Relaxed structures: Fm-3m Al(100) on R-3m CdCN2(01-12)

12 cells of Al(100) on 5 of CdCN2(01-12), with [02-1] along [4-3-11]; the film is strained by −0.7% and −1.2% in the plane and +1.2% along its normal. The learned potential PET-MAD placed the film on the substrate, for up to three pairs of terminations. DFT then relaxed up to 6 Å on each side of the interface, with the rest of the substrate held and the rest of the film rigid, and the same atoms of each slab alone.

The interface (Al72C35Cd35N70), relaxed in r2SCAN+rVV10:
212
Lattice="-7.0657 5.2726 0 -3.5329 -10.5452 0 0 0 43.2" pbc="T T F"
N -5.296 -8.666 6.633
N -8.829 -3.394 6.633
N -5.296 -3.394 6.633
N -1.763 -3.394 6.633
N -5.296 1.879 6.633
C -8.829 -4.569 6.946
C -5.296 -4.569 6.946
C -1.764 -4.569 6.946
C -5.296 0.704 6.946
C -1.764 0.704 6.946
Cd -7.062 -7.275 7.032
Cd -3.53 -7.275 7.032
Cd -7.062 -2.002 7.032
Cd -3.53 -2.002 7.032
Cd -7.062 3.27 7.032
N -8.83 -5.762 7.283
N -5.297 -5.762 7.283
N -8.83 -0.49 7.283
N -5.297 -0.49 7.283
N -1.764 -0.49 7.283
N -7.067 -7.413 9.385
N -3.534 -7.413 9.385
N -7.067 -2.14 9.385
N -3.534 -2.14 9.385
N -7.067 3.132 9.385
Cd -8.833 -5.924 9.721
Cd -5.3 -5.924 9.721
Cd -8.833 -0.651 9.721
Cd -5.3 -0.651 9.721
Cd -1.768 -0.651 9.721
C -3.533 -8.567 9.793
C -7.066 -3.294 9.793
C -3.533 -3.294 9.793
C -7.066 1.979 9.793
C -3.533 1.978 9.793
N -3.532 -9.723 10.2
N -7.065 -4.451 10.2
N -3.532 -4.451 10.2
N -7.065 0.822 10.2
N -3.532 0.822 10.2
N -8.832 -6.237 12.082
N -5.299 -6.237 12.082
N -8.832 -0.964 12.082
N -5.299 -0.964 12.082
N -1.766 -0.964 12.082
Cd -3.533 -10.007 12.558
C -5.299 -7.371 12.558
Cd -7.066 -4.734 12.558
Cd -3.533 -4.734 12.558
C -8.832 -2.098 12.558
C -5.299 -2.098 12.558
C -1.766 -2.098 12.558
Cd -7.066 0.538 12.558
Cd -3.533 0.538 12.558
C -5.299 3.175 12.558
N -5.299 -8.505 13.034
N -8.832 -3.232 13.034
N -5.299 -3.232 13.034
N -1.766 -3.232 13.034
N -5.299 2.04 13.034
N -3.533 -10.325 14.904
N -7.066 -5.053 14.904
N -3.533 -5.053 14.904
N -7.066 0.22 14.904
N -3.533 0.22 14.904
Cd -5.299 -8.823 15.379
C -7.066 -6.187 15.379
C -3.533 -6.187 15.379
Cd -8.832 -3.551 15.379
Cd -5.299 -3.551 15.379
Cd -1.766 -3.551 15.379
C -7.066 -0.915 15.379
C -3.533 -0.914 15.379
Cd -5.299 1.722 15.379
C -7.066 4.358 15.379
N -7.066 -7.321 15.855
N -3.533 -7.321 15.855
N -7.066 -2.049 15.855
N -3.533 -2.049 15.855
N -7.066 3.224 15.855
N -5.299 -9.142 17.725
N -8.832 -3.869 17.725
N -5.299 -3.869 17.725
N -1.766 -3.869 17.725
N -5.299 1.403 17.725
Cd -7.066 -7.64 18.201
Cd -3.533 -7.64 18.201
C -8.832 -5.003 18.201
C -5.299 -5.003 18.201
C -1.766 -5.003 18.201
Cd -7.066 -2.367 18.201
Cd -3.533 -2.367 18.201
C -5.299 0.269 18.201
C -1.766 0.269 18.201
Cd -7.066 2.905 18.201
N -8.832 -6.138 18.677
N -5.299 -6.138 18.677
N -8.832 -0.865 18.677
N -5.299 -0.865 18.677
N -1.766 -0.865 18.677
N -3.568 -8.051 20.501
N -7.052 -2.711 20.528
N -3.58 -2.717 20.466
N -3.523 2.533 20.531
N -7.043 2.551 20.511
Cd -8.835 -1.168 20.931
Cd -8.817 -6.477 20.994
Cd -5.29 -6.451 20.997
C -7.083 -3.827 21.044
C -3.57 -3.817 21
Cd -5.277 -1.158 20.997
Cd -1.755 -1.215 21.03
C -3.553 -9.136 21.066
C -3.49 1.426 21.063
C -7.041 1.45 21.053
N -3.533 -10.235 21.639
N -7.105 -4.944 21.56
N -3.547 -4.92 21.551
N -7.041 0.344 21.595
N -3.468 0.316 21.599
N -1.936 -2.415 22.986
N -9.015 -1.687 23.067
N -5.407 -6.922 23.195
N -5.312 3.588 23.241
N -5.224 -1.523 23.255
C -8.808 -2.678 23.721
C -5.362 -2.617 23.777
Cd -7.083 -5.397 23.95
Cd -3.267 -5.04 23.88
Cd -7.113 -0.148 23.892
Cd -10.557 -5.231 23.957
Cd -3.293 -0.206 23.997
C -4.971 -7.584 24.093
C -1.502 -2.546 24.091
C -5.358 2.723 24.076
N -5.463 -3.685 24.381
N -8.61 -3.633 24.49
N -5.435 1.908 25.014
N -4.535 -8.186 25.091
N -1.18 -2.591 25.298
Al -1.609 0.717 26.095
Al -5.721 -3.805 26.33
Al -8.453 -3.129 26.388
Al -4.135 1.46 26.429
Al -6.814 2.191 26.423
Al -7.607 -0.518 26.502
Al -6.856 -6.355 26.602
Al -3.148 -4.789 26.59
Al -2.423 -2.074 26.648
Al -4.911 -1.196 26.633
Al -4.018 -7.274 26.664
Al -9.607 -5.651 26.658
Al -5.873 -8.241 28.437
Al -3.277 -9.121 28.458
Al -2.287 -6.527 28.537
Al -5.007 -5.574 28.497
Al -7.657 -4.697 28.51
Al -1.467 -3.874 28.513
Al -4.136 -3.005 28.541
Al -6.742 -2.145 28.47
Al -0.626 -1.25 28.535
Al -3.208 -0.296 28.526
Al -5.886 0.551 28.451
Al -5.01 3.145 28.491
Al -4.125 -7.36 30.531
Al -6.76 -6.511 30.544
Al -9.387 -5.618 30.518
Al -5.881 -3.851 30.534
Al -8.538 -2.986 30.533
Al -2.373 -2.098 30.549
Al -5.016 -1.211 30.532
Al -7.639 -0.361 30.531
Al -1.444 0.551 30.514
Al -4.119 1.41 30.514
Al -6.767 2.298 30.527
Al -3.228 -4.744 30.555
Al -3.23 -9.131 32.533
Al -5.88 -8.252 32.533
Al -2.347 -6.495 32.533
Al -4.997 -5.616 32.533
Al -7.646 -4.737 32.533
Al -1.464 -3.858 32.533
Al -4.113 -2.98 32.533
Al -6.763 -2.101 32.533
Al -0.581 -1.222 32.533
Al -3.23 -0.343 32.533
Al -5.88 0.536 32.533
Al -4.997 3.172 32.533
Al -4.115 -7.374 34.563
Al -6.764 -6.495 34.563
Al -9.414 -5.616 34.563
Al -3.232 -4.737 34.563
Al -5.881 -3.859 34.563
Al -8.531 -2.98 34.563
Al -2.348 -2.101 34.563
Al -4.998 -1.222 34.563
Al -7.648 -0.344 34.563
Al -1.465 0.535 34.563
Al -4.115 1.414 34.563
Al -6.765 2.293 34.563
Al -3.231 -9.133 36.608
Al -5.88 -8.254 36.608
Al -2.347 -6.497 36.608
Al -4.997 -5.618 36.608
Al -7.647 -4.739 36.608
Al -1.464 -3.86 36.608
Al -4.114 -2.981 36.608
Al -6.763 -2.103 36.608
Al -0.581 -1.224 36.608
Al -3.231 -0.345 36.608
Al -5.88 0.534 36.608
Al -4.997 3.17 36.608

The strained slab of Fm-3m Al(100) alone (Al72), relaxed in r2SCAN+rVV10:
72
Lattice="-7.0657 5.2726 0 -3.5329 -10.5452 0 0 0 24" pbc="T T F"
Al -4.117 -7.44 6.937
Al -6.767 -6.562 6.937
Al -9.416 -5.683 6.937
Al -3.234 -4.804 6.937
Al -5.884 -3.925 6.937
Al -8.533 -3.047 6.937
Al -2.351 -2.168 6.937
Al -5 -1.289 6.937
Al -7.65 -0.41 6.937
Al -1.467 0.468 6.937
Al -4.117 1.347 6.937
Al -6.767 2.226 6.937
Al -3.234 -9.198 8.968
Al -5.884 -8.319 8.968
Al -2.351 -6.562 8.968
Al -5 -5.683 8.968
Al -7.65 -4.804 8.968
Al -1.468 -3.925 8.968
Al -4.117 -3.047 8.968
Al -6.767 -2.168 8.968
Al -0.584 -1.289 8.968
Al -3.234 -0.41 8.968
Al -5.884 0.468 8.968
Al -5.001 3.105 8.968
Al -4.117 -7.44 11.018
Al -6.767 -6.561 11.018
Al -9.417 -5.683 11.018
Al -3.234 -4.804 11.018
Al -5.884 -3.925 11.018
Al -8.533 -3.046 11.018
Al -2.351 -2.168 11.018
Al -5.001 -1.289 11.018
Al -7.65 -0.41 11.018
Al -1.468 0.469 11.018
Al -4.117 1.347 11.018
Al -6.767 2.226 11.018
Al -3.234 -9.198 13.015
Al -5.884 -8.319 13.015
Al -2.351 -6.562 13.015
Al -5.001 -5.683 13.015
Al -7.65 -4.804 13.015
Al -1.468 -3.925 13.015
Al -4.117 -3.047 13.015
Al -6.767 -2.168 13.015
Al -0.585 -1.289 13.015
Al -3.234 -0.41 13.015
Al -5.884 0.468 13.015
Al -5.001 3.105 13.015
Al -4.119 -7.441 15.046
Al -6.769 -6.562 15.046
Al -9.418 -5.683 15.046
Al -3.236 -4.804 15.046
Al -5.885 -3.926 15.046
Al -8.535 -3.047 15.046
Al -2.352 -2.168 15.046
Al -5.002 -1.289 15.046
Al -7.652 -0.411 15.046
Al -1.469 0.468 15.046
Al -4.119 1.347 15.046
Al -6.769 2.226 15.046
Al -3.235 -9.2 17.09
Al -5.884 -8.321 17.09
Al -2.351 -6.564 17.09
Al -5.001 -5.685 17.09
Al -7.651 -4.806 17.09
Al -1.468 -3.927 17.09
Al -4.118 -3.049 17.09
Al -6.768 -2.17 17.09
Al -0.585 -1.291 17.09
Al -3.235 -0.412 17.09
Al -5.884 0.467 17.09
Al -5.001 3.103 17.09
